Relaxed structures from a DFT study of these cases:
- interstitial F in PtSi (Pnma)
- off-center F on Si's site in PtSi (Pnma)
- off-center F on Pt's site in PtSi (Pnma)

They can include metastable forms and reference structures, such as a clean host or a free molecule. Learned potentials proposed many of the starting structures, and made any amorphous part.

A periodic cell (FPt96Si96), relaxed in PBEsol:
193
Lattice="-11.1608 10.8233 0 11.1608 10.8233 0 0 -10.8233 -11.8373" pbc="T T T"
Si -0.982 -8.108 -11.354
Si 4.609 -0.892 -11.357
Si -0.987 9.917 -11.373
Si -0.995 -4.504 -11.326
Si 4.588 -4.494 -11.336
Si -6.578 -0.896 -11.343
Si -0.998 -0.908 -11.32
Si -6.575 2.723 -11.337
Si -0.993 2.698 -11.326
Si 4.604 2.708 -11.336
Si -0.992 6.299 -11.311
Si 4.605 6.312 -11.333
Pt -2.795 -6.359 -10.711
Pt 2.779 -6.335 -10.698
Pt -2.803 -2.734 -10.698
Pt 2.779 -2.733 -10.7
Pt -8.399 0.874 -10.714
Pt -2.818 0.889 -10.734
Pt 2.786 0.881 -10.697
Pt 8.369 0.852 -10.724
Pt -2.802 4.482 -10.7
Pt 2.799 4.491 -10.695
Pt -2.799 8.082 -10.714
Pt 2.771 8.096 -10.708
Pt -0.009 -6.306 -10.015
Pt -5.6 -2.691 -10.023
Pt -0.018 -2.711 -9.994
Pt 5.573 -2.683 -10.025
Pt -5.611 0.924 -10.021
Pt -0.013 0.891 -9.993
Pt 5.584 0.913 -10.023
Pt -5.599 4.537 -10.012
Pt -0.003 4.504 -9.989
Pt 5.582 4.519 -10.011
Pt -0.016 8.137 -10.018
Pt -0.019 11.736 -10.033
Si -3.771 -4.534 -9.378
Si 1.796 -4.522 -9.365
Si -3.82 -0.912 -9.421
Si 1.826 -0.92 -9.376
Si 7.389 -0.925 -9.391
Si -9.369 2.689 -9.388
Si -3.8 2.696 -9.387
Si 1.81 2.693 -9.373
Si 7.392 2.673 -9.388
Si -3.782 6.301 -9.384
Si 1.796 6.302 -9.383
Si 1.784 9.906 -9.394
Si 3.79 -2.705 -8.387
Si -7.409 0.902 -8.396
Si -1.847 0.937 -8.439
Si 3.804 0.908 -8.389
Si -7.393 4.514 -8.378
Si -1.805 4.509 -8.388
Si 3.794 4.513 -8.381
Si 9.366 4.492 -8.385
Si -1.801 8.108 -8.393
Si 3.765 8.105 -8.391
Si -1.799 11.708 -8.398
Si -1.808 -2.701 -8.343
Pt -5.634 -0.89 -7.772
Pt -5.588 2.736 -7.755
Pt 5.59 6.327 -7.756
Pt 0.012 -4.537 -7.736
Pt 0.043 -0.954 -7.74
Pt 5.613 -0.89 -7.744
Pt 0.021 2.712 -7.74
Pt 5.612 2.714 -7.743
Pt -5.565 6.332 -7.745
Pt 0.013 6.331 -7.745
Pt 0.004 9.939 -7.75
Pt 0.01 13.534 -7.749
Pt -2.886 -0.866 -7.129
Pt 2.837 -0.891 -7.069
Pt -8.374 2.697 -7.061
Pt -2.795 2.732 -7.065
Pt 2.826 2.713 -7.057
Pt 8.395 2.674 -7.068
Pt -8.355 6.328 -7.053
Pt -2.777 6.305 -7.062
Pt 2.8 6.303 -7.059
Pt 8.381 6.265 -7.072
Pt -2.772 9.901 -7.065
Pt 2.774 9.907 -7.065
Si 1.088 0.925 -6.458
Si 1.016 -2.75 -6.376
Si -4.693 0.916 -6.443
Si 6.582 0.907 -6.418
Si -10.181 4.507 -6.407
Si -4.597 4.522 -6.418
Si 0.998 4.528 -6.421
Si 6.571 4.516 -6.419
Si -4.578 8.122 -6.422
Si 0.983 8.128 -6.423
Si 6.543 8.136 -6.448
Si 0.981 11.731 -6.423
Si -1.061 -0.162 -5.772
Si -6.592 2.743 -5.43
Si 4.606 2.729 -5.418
Si -0.992 2.848 -5.445
Si -6.558 6.327 -5.427
Si 4.591 6.34 -5.431
Si -0.992 6.365 -5.431
Si 10.145 6.365 -5.391
Si -6.542 9.939 -5.421
Si -0.991 9.942 -5.429
Si 4.553 9.956 -5.434
Si -0.986 13.536 -5.425
Pt -2.944 0.928 -4.815
Pt 2.82 0.88 -4.779
Pt 8.364 4.446 -4.784
Pt -8.385 4.48 -4.79
Pt -2.804 4.506 -4.78
Pt 2.779 4.505 -4.787
Pt -8.263 8.128 -4.792
Pt -2.796 8.1 -4.784
Pt 2.751 8.1 -4.783
Pt -2.796 11.694 -4.786
Pt 2.75 11.703 -4.785
F -1.046 -1.352 -4.672
Pt 8.195 7.861 -4.745
Pt 0.045 1.187 -4.089
Pt -5.59 4.541 -4.095
Pt 5.566 4.548 -4.093
Pt -0.013 4.627 -4.083
Pt -5.554 8.14 -4.089
Pt -0.018 8.17 -4.092
Pt 5.487 8.184 -4.11
Pt -0.019 11.747 -4.094
Pt -5.578 11.756 -4.089
Pt 5.499 11.778 -4.103
Pt -0.018 15.331 -4.088
Pt 0.299 -3.005 -3.978
Si 1.809 -0.911 -3.47
Si -3.775 9.913 -3.451
Si 7.386 9.851 -3.516
Si -3.78 13.504 -3.452
Si -3.798 2.724 -3.442
Si 1.856 2.73 -3.444
Si -9.277 6.234 -3.409
Si 7.354 6.196 -3.399
Si -3.774 6.312 -3.449
Si 1.802 6.315 -3.445
Si 1.792 9.914 -3.443
Si 1.793 13.518 -3.448
Si -1.78 0.869 -2.523
Si -1.802 4.49 -2.453
Si 3.78 4.507 -2.459
Si 9.413 8.009 -2.531
Si -7.36 8.111 -2.459
Si -1.802 8.104 -2.454
Si -7.378 11.701 -2.461
Si -1.8 11.711 -2.457
Si -1.798 15.306 -2.452
Si 3.766 8.113 -2.447
Si 3.768 11.705 -2.448
Si 3.801 15.307 -2.449
Pt 0.032 -0.878 -1.842
Pt 0.037 2.811 -1.799
Pt -5.559 6.338 -1.817
Pt 0.011 6.382 -1.805
Pt 5.575 6.356 -1.818
Pt -5.562 9.949 -1.819
Pt 0.009 9.953 -1.808
Pt 5.621 9.966 -1.842
Pt 0.017 13.523 -1.806
Pt -5.569 13.573 -1.822
Pt 5.59 13.563 -1.816
Pt 0.016 17.053 -1.722
Pt -2.764 2.638 -1.155
Pt 8.416 9.844 -1.191
Pt 2.815 2.673 -1.137
Pt -2.774 6.274 -1.134
Pt 2.797 6.287 -1.13
Pt -8.36 9.89 -1.136
Pt -2.772 9.894 -1.137
Pt 2.803 9.895 -1.124
Pt -2.777 13.506 -1.142
Pt 2.808 13.504 -1.125
Pt -2.787 17.093 -1.123
Pt 2.822 17.115 -1.132
Si 0.983 0.928 -0.525
Si -4.58 4.517 -0.496
Si 0.991 4.563 -0.479
Si -4.584 8.13 -0.497
Si 0.982 8.146 -0.475
Si 6.587 8.145 -0.521
Si -4.609 11.748 -0.507
Si 0.989 11.727 -0.477
Si 6.596 11.73 -0.522
Si 1.004 15.283 -0.451
Si -4.599 15.355 -0.488
Si 0.987 18.931 -0.508

A periodic cell (FPt96Si95), relaxed in PBEsol:
192
Lattice="-11.1608 10.8233 0 11.1608 10.8233 0 0 -10.8233 -11.8373" pbc="T T T"
Si 4.611 -4.473 -11.354
Si -1.035 6.36 -11.406
Si -0.938 9.924 -11.387
Si -0.973 -8.111 -11.335
Si -0.986 -4.495 -11.339
Si -6.574 -0.876 -11.344
Si -0.988 -0.883 -11.338
Si 4.609 -0.888 -11.35
Si -6.564 2.738 -11.348
Si -0.984 2.743 -11.342
Si 4.569 2.733 -11.336
Si 4.57 6.344 -11.348
Pt -2.804 -6.312 -10.728
Pt 2.79 -6.33 -10.705
Pt -2.808 -2.727 -10.717
Pt 2.783 -2.725 -10.705
Pt -8.381 0.885 -10.705
Pt -2.802 0.876 -10.714
Pt 2.763 0.879 -10.7
Pt 2.75 4.485 -10.709
Pt -2.808 8.116 -10.668
Pt 2.728 8.094 -10.73
Pt -2.806 4.433 -10.641
Pt 8.344 1.063 -10.546
Pt 0.006 -6.293 -10.025
Pt -5.615 -2.66 -10.025
Pt -0.016 -2.674 -10.015
Pt 5.571 -2.671 -10.013
Pt -5.594 0.947 -10.024
Pt -0.022 0.946 -10.019
Pt 5.543 0.929 -10.014
Pt -5.589 4.559 -10.023
Pt -0.036 4.582 -10.024
Pt 5.546 4.55 -10.017
Pt -0.026 8.129 -10.021
Pt -0.01 11.713 -10.016
Si -3.789 -4.522 -9.401
Si 1.807 -4.513 -9.378
Si -3.787 -0.91 -9.4
Si 1.79 -0.916 -9.373
Si 7.391 -0.861 -9.373
Si -9.353 2.699 -9.382
Si 1.777 2.699 -9.379
Si -3.767 6.299 -9.373
Si 1.774 6.311 -9.389
Si 1.786 9.907 -9.39
Si -3.778 2.658 -9.349
Si 7.358 2.796 -9.311
Si -1.806 -2.772 -8.386
Si 3.787 -2.726 -8.383
Si -7.384 0.888 -8.386
Si -1.798 0.867 -8.379
Si 3.762 0.872 -8.375
Si 9.38 4.411 -8.423
Si -7.372 4.492 -8.384
Si -1.803 4.465 -8.356
Si 3.754 4.482 -8.387
Si -1.803 8.086 -8.373
Si 3.753 8.092 -8.408
Si -1.785 11.706 -8.341
Pt -5.579 -0.832 -7.759
Pt 5.576 6.361 -7.763
Pt 0.03 -4.459 -7.737
Pt 0.013 -0.874 -7.732
Pt 5.598 -0.866 -7.743
Pt -5.563 2.745 -7.739
Pt 0.001 2.75 -7.739
Pt 5.563 2.75 -7.732
Pt -5.555 6.352 -7.74
Pt 0.004 6.352 -7.73
Pt 0.015 9.941 -7.734
Pt 0.026 13.552 -7.748
Pt 8.403 6.135 -7.162
Pt -2.782 -0.968 -7.115
Pt 2.798 -0.953 -7.059
Pt -8.353 2.673 -7.058
Pt 2.786 2.655 -7.056
Pt -8.349 6.274 -7.062
Pt 2.792 6.269 -7.062
Pt 2.806 9.878 -7.064
Pt -2.779 2.617 -7.017
Pt 8.379 2.642 -7.023
Pt -2.775 6.249 -7.035
Pt -2.768 9.865 -7.039
Si 6.501 8.148 -6.474
Si 0.983 -2.687 -6.378
Si -4.578 0.91 -6.394
Si 0.958 0.907 -6.403
Si 6.568 0.921 -6.416
Si -10.178 4.535 -6.419
Si -4.587 4.522 -6.407
Si 0.982 4.524 -6.412
Si 6.559 4.537 -6.418
Si -4.579 8.137 -6.42
Si 0.997 8.13 -6.41
Si 0.992 11.734 -6.42
Si -1.057 -0.962 -5.385
Si -6.578 2.743 -5.423
Si -0.998 2.707 -5.401
Si 4.578 2.738 -5.412
Si -6.561 6.331 -5.423
Si -0.99 6.33 -5.409
Si 4.591 6.343 -5.434
Si 10.141 6.356 -5.415
Si -6.568 9.945 -5.424
Si -0.985 9.94 -5.412
Si 4.593 9.965 -5.422
Si -0.976 13.559 -5.419
Pt 8.309 7.929 -5.047
Pt 2.77 0.845 -4.793
Pt -2.81 4.415 -4.766
Pt 8.359 4.429 -4.789
Pt -8.395 4.48 -4.783
Pt 2.773 4.457 -4.783
Pt -8.328 8.072 -4.795
Pt -2.8 8.06 -4.774
Pt 2.793 8.072 -4.783
Pt -2.807 11.676 -4.769
Pt 2.766 11.685 -4.787
Pt -2.831 0.696 -4.71
Pt 0.009 -2.681 -4.149
Pt -0.036 0.935 -4.102
Pt -0.014 4.55 -4.092
Pt -5.602 4.556 -4.091
Pt 5.58 4.58 -4.106
Pt -5.574 8.163 -4.098
Pt -0.004 8.159 -4.091
Pt 5.588 8.181 -4.116
Pt -5.596 11.779 -4.099
Pt -0.019 11.773 -4.097
Pt 5.553 11.813 -4.108
Pt -0.022 15.397 -4.11
Si 1.785 -0.951 -3.478
Si 1.792 2.668 -3.466
Si -9.395 6.322 -3.459
Si -3.775 6.271 -3.46
Si 1.807 6.291 -3.46
Si 7.449 6.318 -3.458
Si -3.774 9.896 -3.457
Si 1.81 9.899 -3.457
Si -3.777 13.509 -3.452
Si 1.799 13.513 -3.46
Si -3.763 2.619 -3.446
Si 7.477 9.677 -3.401
F 8.617 8.687 -2.619
Si -1.801 4.486 -2.459
Si 3.795 4.509 -2.472
Si -7.374 8.101 -2.472
Si -1.795 8.106 -2.462
Si 3.808 8.113 -2.472
Si -7.392 11.712 -2.478
Si -1.796 11.727 -2.455
Si 3.791 11.721 -2.464
Si 3.763 15.329 -2.467
Si -1.8 15.388 -2.465
Si -1.789 0.813 -2.401
Pt 0.059 -0.793 -1.82
Pt 0.015 2.745 -1.82
Pt -5.563 6.357 -1.824
Pt 0.025 6.353 -1.82
Pt 5.592 6.37 -1.838
Pt 5.629 9.945 -1.848
Pt -5.556 9.972 -1.825
Pt 0.03 9.962 -1.819
Pt -5.565 13.588 -1.832
Pt 0.01 13.584 -1.827
Pt 5.591 13.567 -1.822
Pt -0.025 17.148 -1.824
Pt -2.765 6.287 -1.15
Pt -8.324 9.893 -1.154
Pt -2.773 2.682 -1.135
Pt 2.81 2.69 -1.144
Pt 2.816 6.295 -1.142
Pt -2.767 9.899 -1.144
Pt 2.838 9.896 -1.144
Pt -2.77 13.526 -1.14
Pt 2.795 13.5 -1.14
Pt -2.867 17.033 -1.104
Pt 2.796 17.113 -1.149
Pt 8.268 10.182 -0.811
Si 0.923 18.972 -0.572
Si 1.007 0.933 -0.498
Si -4.598 4.534 -0.505
Si 1.005 4.532 -0.507
Si -4.594 8.145 -0.504
Si 1.002 8.144 -0.498
Si 6.62 8.156 -0.502
Si -4.586 11.765 -0.507
Si 0.989 11.759 -0.505
Si 6.539 11.786 -0.455
Si -4.57 15.361 -0.498
Si 0.971 15.386 -0.511

A periodic cell (FPt95Si96), relaxed in PBEsol:
192
Lattice="-11.1608 10.8233 0 11.1608 10.8233 0 0 -10.8233 -11.8373" pbc="T T T"
Si -1.008 6.305 -11.356
Si -0.997 -8.13 -11.335
Si -0.995 -4.522 -11.332
Si 4.56 -4.52 -11.318
Si -6.563 -0.917 -11.335
Si -0.992 -0.907 -11.335
Si 4.579 -0.91 -11.326
Si -6.571 2.684 -11.343
Si -0.997 2.702 -11.344
Si 4.595 2.706 -11.336
Si 4.601 6.307 -11.332
Si -0.995 9.918 -11.336
Pt -2.804 -6.292 -10.707
Pt 2.769 -6.298 -10.701
Pt -2.797 -2.678 -10.695
Pt 2.768 -2.683 -10.692
Pt -8.381 0.918 -10.698
Pt -2.803 0.944 -10.71
Pt 2.775 0.931 -10.705
Pt 8.353 0.931 -10.684
Pt 2.78 4.535 -10.7
Pt -2.815 4.568 -10.721
Pt -2.808 8.148 -10.699
Pt 2.785 8.14 -10.691
Pt -0.017 -6.338 -10.008
Pt -5.58 -2.726 -10.011
Pt -0.014 -2.726 -10.012
Pt 5.562 -2.728 -10.012
Pt -5.59 0.872 -10.01
Pt -0.014 0.89 -10.016
Pt 5.563 0.886 -10.013
Pt -5.599 4.481 -10.02
Pt -0.023 4.494 -10.019
Pt 5.572 4.499 -10.003
Pt -0.018 8.094 -10.027
Pt -0.013 11.704 -10.009
Si -3.774 -4.495 -9.364
Si 1.794 -4.505 -9.372
Si -3.771 -0.884 -9.365
Si 1.805 -0.881 -9.377
Si 7.381 -0.886 -9.375
Si -9.364 2.71 -9.374
Si -3.78 2.73 -9.383
Si 1.796 2.725 -9.379
Si 7.379 2.729 -9.367
Si -3.782 6.334 -9.38
Si 1.8 6.328 -9.374
Si 1.802 9.927 -9.371
Si -1.789 -2.698 -8.372
Si 3.782 -2.697 -8.376
Si -7.373 0.899 -8.373
Si -1.798 0.893 -8.38
Si 3.78 0.917 -8.381
Si -7.381 4.512 -8.383
Si -1.809 4.503 -8.381
Si 3.79 4.529 -8.373
Si 9.362 4.535 -8.375
Si -1.803 8.128 -8.38
Si 3.798 8.124 -8.365
Si -1.804 11.759 -8.367
Pt 0.021 -0.917 -7.752
Pt 0.013 -4.526 -7.735
Pt -5.555 -0.958 -7.727
Pt 5.603 -0.922 -7.742
Pt -5.567 2.68 -7.744
Pt 0.011 2.693 -7.744
Pt 5.591 2.693 -7.735
Pt -5.559 6.288 -7.743
Pt 0.007 6.299 -7.745
Pt 5.606 6.334 -7.718
Pt 0.008 9.893 -7.745
Pt 0.011 13.504 -7.737
Pt 2.814 -0.88 -7.058
Pt -8.364 2.721 -7.062
Pt 2.795 2.727 -7.062
Pt -8.349 6.326 -7.06
Pt -2.775 6.321 -7.055
Pt 2.803 6.33 -7.053
Pt 8.388 6.375 -7.054
Pt 2.801 9.933 -7.052
Pt -2.774 9.954 -7.051
Pt -2.769 -0.933 -7.048
Pt -2.779 2.682 -7.049
Pt 8.38 2.77 -7.038
Si 1.016 -2.716 -6.43
Si -4.599 0.868 -6.424
Si 0.976 0.888 -6.408
Si 6.577 0.898 -6.419
Si -10.189 4.507 -6.403
Si -4.584 4.489 -6.421
Si 0.978 4.504 -6.422
Si 6.558 4.524 -6.407
Si -4.583 8.105 -6.422
Si 0.999 8.105 -6.416
Si 0.979 11.707 -6.42
Si 6.738 8.119 -6.304
Si -0.954 -0.922 -5.43
Si -6.583 2.717 -5.436
Si -1.004 2.684 -5.422
Si 4.577 2.667 -5.432
Si -6.562 6.296 -5.424
Si -0.994 6.301 -5.422
Si 4.593 6.287 -5.419
Si 10.166 6.335 -5.386
Si -6.562 9.906 -5.425
Si -0.993 9.905 -5.422
Si 4.596 9.927 -5.427
Si -1.001 13.525 -5.417
Pt -2.826 0.792 -4.783
Pt 2.785 0.921 -4.791
Pt -8.372 4.521 -4.795
Pt -2.808 4.496 -4.781
Pt 2.75 4.527 -4.785
Pt 8.355 4.67 -4.784
Pt -8.357 8.131 -4.784
Pt -2.803 8.137 -4.785
Pt 2.799 8.128 -4.773
Pt 2.75 11.736 -4.787
Pt -2.81 11.782 -4.776
Pt 0.049 -2.733 -4.126
Pt -0.01 0.91 -4.089
Pt 5.519 4.431 -4.073
Pt -5.583 4.492 -4.095
Pt -0.028 4.486 -4.097
Pt -5.589 8.091 -4.099
Pt -0.008 8.093 -4.099
Pt 5.605 8.104 -4.121
Pt -5.586 11.685 -4.099
Pt -0.031 11.696 -4.097
Pt 5.521 11.769 -4.083
Pt -0.002 15.278 -4.092
F 8.439 8.563 -3.801
Si 1.825 -0.888 -3.46
Si -3.777 2.664 -3.474
Si 1.79 2.707 -3.46
Si -9.329 6.308 -3.461
Si -3.774 6.315 -3.465
Si 1.788 6.322 -3.459
Si 7.197 6.295 -3.485
Si -3.773 9.938 -3.463
Si 1.793 9.924 -3.46
Si 7.249 9.916 -3.495
Si 1.801 13.536 -3.46
Si -3.775 13.596 -3.472
Si -1.821 0.887 -2.479
Si -1.808 4.511 -2.46
Si 3.735 4.516 -2.456
Si -7.363 8.129 -2.455
Si -1.799 8.132 -2.465
Si 3.769 8.125 -2.46
Si -7.38 11.729 -2.467
Si 3.757 11.737 -2.456
Si -1.81 11.753 -2.458
Si -1.804 15.377 -2.476
Si 3.785 15.351 -2.466
Si 9.531 8.153 -2.398
Pt 0.025 -0.91 -1.833
Pt 0.008 2.691 -1.816
Pt -5.549 6.289 -1.819
Pt 0.002 6.288 -1.823
Pt 5.527 6.255 -1.796
Pt -5.553 9.887 -1.82
Pt 0.008 9.894 -1.824
Pt 5.579 9.897 -1.808
Pt -5.568 13.467 -1.819
Pt 0.017 13.484 -1.819
Pt 5.601 13.521 -1.813
Pt 0.041 17.072 -1.829
Pt -2.773 13.586 -1.15
Pt -2.782 17.239 -1.208
Pt -2.773 2.711 -1.146
Pt 2.796 2.718 -1.136
Pt -2.771 6.336 -1.138
Pt 2.767 6.342 -1.125
Pt -8.348 9.941 -1.134
Pt 2.798 9.936 -1.131
Pt -2.771 9.954 -1.137
Pt 8.378 9.954 -1.125
Pt 2.81 13.558 -1.139
Pt 2.824 17.166 -1.133
Si 0.991 0.898 -0.487
Si -4.584 4.498 -0.493
Si 0.98 4.496 -0.493
Si -4.581 8.103 -0.492
Si 0.981 8.107 -0.496
Si 6.558 8.094 -0.5
Si -4.585 11.704 -0.493
Si 0.989 11.706 -0.496
Si 6.571 11.716 -0.493
Si -4.6 15.307 -0.509
Si 0.994 15.302 -0.489
Si 1.005 18.921 -0.502

A periodic cell (FPt95Si96), relaxed in PBEsol:
192
Lattice="-11.1608 10.8233 0 11.1608 10.8233 0 0 -10.8233 -11.8373" pbc="T T T"
Si -0.991 9.912 -11.352
Si -0.995 -8.125 -11.338
Si -0.993 -4.518 -11.337
Si 4.598 -4.527 -11.344
Si -6.572 -0.925 -11.339
Si -0.99 -0.904 -11.336
Si 4.598 -0.923 -11.338
Si -6.573 2.683 -11.335
Si -0.985 2.704 -11.332
Si 4.593 2.685 -11.345
Si -0.959 6.318 -11.326
Si 4.589 6.295 -11.344
Pt -2.805 -6.319 -10.713
Pt 2.771 -6.316 -10.699
Pt -2.803 -2.702 -10.7
Pt 2.776 -2.71 -10.699
Pt -8.39 0.902 -10.697
Pt -2.804 0.889 -10.71
Pt 2.785 0.901 -10.709
Pt 8.357 0.868 -10.72
Pt 2.785 4.511 -10.706
Pt -2.801 8.073 -10.683
Pt 2.775 8.119 -10.699
Pt -2.811 4.42 -10.635
Pt -0.018 -6.327 -10.011
Pt -5.59 -2.739 -10.024
Pt -0.018 -2.717 -10.016
Pt 5.565 -2.726 -10.016
Pt -5.599 0.868 -10.011
Pt -0.003 0.901 -10.02
Pt 5.571 0.884 -10.009
Pt -5.608 4.492 -10.014
Pt 0.002 4.522 -10.02
Pt 5.572 4.48 -10.028
Pt -0.007 8.134 -10.012
Pt -0.022 11.718 -10.015
Si -3.776 -4.511 -9.38
Si 1.79 -4.512 -9.371
Si -3.779 -0.904 -9.377
Si 1.811 -0.904 -9.382
Si 7.386 -0.921 -9.381
Si -9.365 2.704 -9.372
Si 1.811 2.706 -9.384
Si 7.386 2.696 -9.384
Si -3.779 6.28 -9.369
Si 1.806 6.315 -9.377
Si 1.809 9.922 -9.364
Si -3.789 2.662 -9.348
Si -1.803 -2.657 -8.369
Si 3.782 -2.689 -8.376
Si -7.374 0.918 -8.369
Si 3.785 0.92 -8.382
Si -1.79 0.968 -8.391
Si -7.387 4.534 -8.376
Si 3.792 4.533 -8.386
Si -1.79 4.557 -8.378
Si 9.357 4.559 -8.38
Si 3.8 8.138 -8.368
Si -1.8 8.163 -8.377
Si -1.808 11.778 -8.376
Pt 0.02 -0.92 -7.766
Pt 5.593 6.285 -7.757
Pt -0.002 -4.524 -7.738
Pt -5.554 -0.98 -7.737
Pt 5.605 -0.926 -7.739
Pt -5.574 2.653 -7.732
Pt 0.031 2.696 -7.748
Pt 5.603 2.681 -7.741
Pt -5.57 6.284 -7.742
Pt 0.012 6.311 -7.746
Pt 0.014 9.91 -7.739
Pt 0.01 13.508 -7.737
Pt 2.812 -0.864 -7.058
Pt -2.77 -0.81 -7.084
Pt 2.811 2.741 -7.063
Pt -8.365 2.753 -7.056
Pt -2.766 2.803 -7.059
Pt 2.799 6.35 -7.058
Pt -8.368 6.35 -7.055
Pt -2.775 6.387 -7.054
Pt 8.368 6.412 -7.06
Pt -2.775 9.995 -7.051
Pt 8.383 2.801 -7.039
Pt 2.82 9.964 -7.044
Si 0.961 -2.706 -6.411
Si -4.571 0.866 -6.415
Si 0.986 0.889 -6.418
Si 6.575 0.9 -6.413
Si -10.2 4.52 -6.404
Si -4.595 4.495 -6.422
Si 0.996 4.519 -6.423
Si 6.575 4.518 -6.41
Si -4.594 8.107 -6.415
Si 0.994 8.124 -6.422
Si 0.989 11.722 -6.414
Si 6.696 8.084 -6.325
Si -0.975 -0.872 -5.45
Si 4.594 6.232 -5.462
Si -6.576 2.677 -5.422
Si -0.959 2.725 -5.435
Si 4.593 2.675 -5.429
Si -6.58 6.296 -5.423
Si -0.984 6.321 -5.425
Si 10.115 6.362 -5.391
Si 4.632 9.827 -5.431
Si -6.574 9.904 -5.419
Si -0.991 9.926 -5.421
Si -1.002 13.539 -5.414
Pt 2.786 0.94 -4.789
Pt -2.792 1.12 -4.791
Pt -8.39 4.555 -4.787
Pt -2.808 4.615 -4.783
Pt 2.774 4.55 -4.789
Pt -8.419 8.152 -4.777
Pt -2.807 8.19 -4.782
Pt 2.751 8.167 -4.772
Pt -2.808 11.817 -4.776
Pt 2.764 11.78 -4.78
Pt 8.33 4.713 -4.749
F 8.086 9.127 -4.269
Pt -0.084 -2.686 -4.118
Pt 0.004 0.906 -4.101
Pt 5.558 4.423 -4.103
Pt -5.599 4.461 -4.101
Pt -0.016 4.501 -4.095
Pt 5.509 7.946 -4.146
Pt -5.611 8.079 -4.099
Pt -0.013 8.103 -4.095
Pt 5.533 11.637 -4.111
Pt -5.589 11.682 -4.096
Pt -0.019 11.708 -4.09
Pt -0.031 15.318 -4.097
Si 1.791 -0.873 -3.462
Si 1.807 2.734 -3.46
Si -9.377 6.336 -3.462
Si 1.805 6.335 -3.452
Si -3.784 6.368 -3.455
Si 7.434 6.557 -3.454
Si -3.777 9.966 -3.459
Si 1.797 9.955 -3.454
Si -3.767 13.616 -3.463
Si 1.791 13.564 -3.462
Si -3.778 2.808 -3.442
Si 7.385 10.273 -3.329
Si -1.799 4.514 -2.458
Si 3.784 4.5 -2.462
Si 9.288 7.917 -2.526
Si -7.39 8.112 -2.463
Si -1.797 8.121 -2.463
Si 3.78 8.102 -2.457
Si -7.38 11.716 -2.465
Si -1.802 11.724 -2.463
Si 3.762 11.716 -2.464
Si -1.813 15.323 -2.454
Si 3.772 15.334 -2.472
Si -1.771 0.888 -2.446
Pt 0.012 -0.871 -1.825
Pt 0.02 2.709 -1.82
Pt -5.57 6.28 -1.829
Pt 0.018 6.304 -1.821
Pt 5.613 6.259 -1.831
Pt -5.562 9.89 -1.824
Pt 0.012 9.914 -1.821
Pt 5.594 9.86 -1.823
Pt -5.561 13.496 -1.817
Pt 0.014 13.53 -1.819
Pt 5.589 13.48 -1.835
Pt 0.004 17.158 -1.829
Pt 8.402 9.803 -1.164
Pt -2.774 2.689 -1.139
Pt 2.806 2.702 -1.138
Pt -2.777 6.322 -1.138
Pt 2.816 6.309 -1.131
Pt -8.357 9.919 -1.137
Pt -2.776 9.923 -1.14
Pt 2.809 9.914 -1.136
Pt -2.775 13.503 -1.133
Pt 2.807 13.533 -1.142
Pt 2.797 17.132 -1.138
Pt -2.775 16.988 -0.992
Si 0.99 0.899 -0.496
Si -4.591 4.481 -0.508
Si 0.99 4.506 -0.494
Si -4.59 8.095 -0.501
Si 0.993 8.11 -0.499
Si 6.591 8.059 -0.504
Si -4.594 11.701 -0.497
Si 0.995 11.721 -0.502
Si 6.566 11.692 -0.491
Si -4.585 15.3 -0.488
Si 0.996 15.338 -0.505
Si 0.984 18.953 -0.508
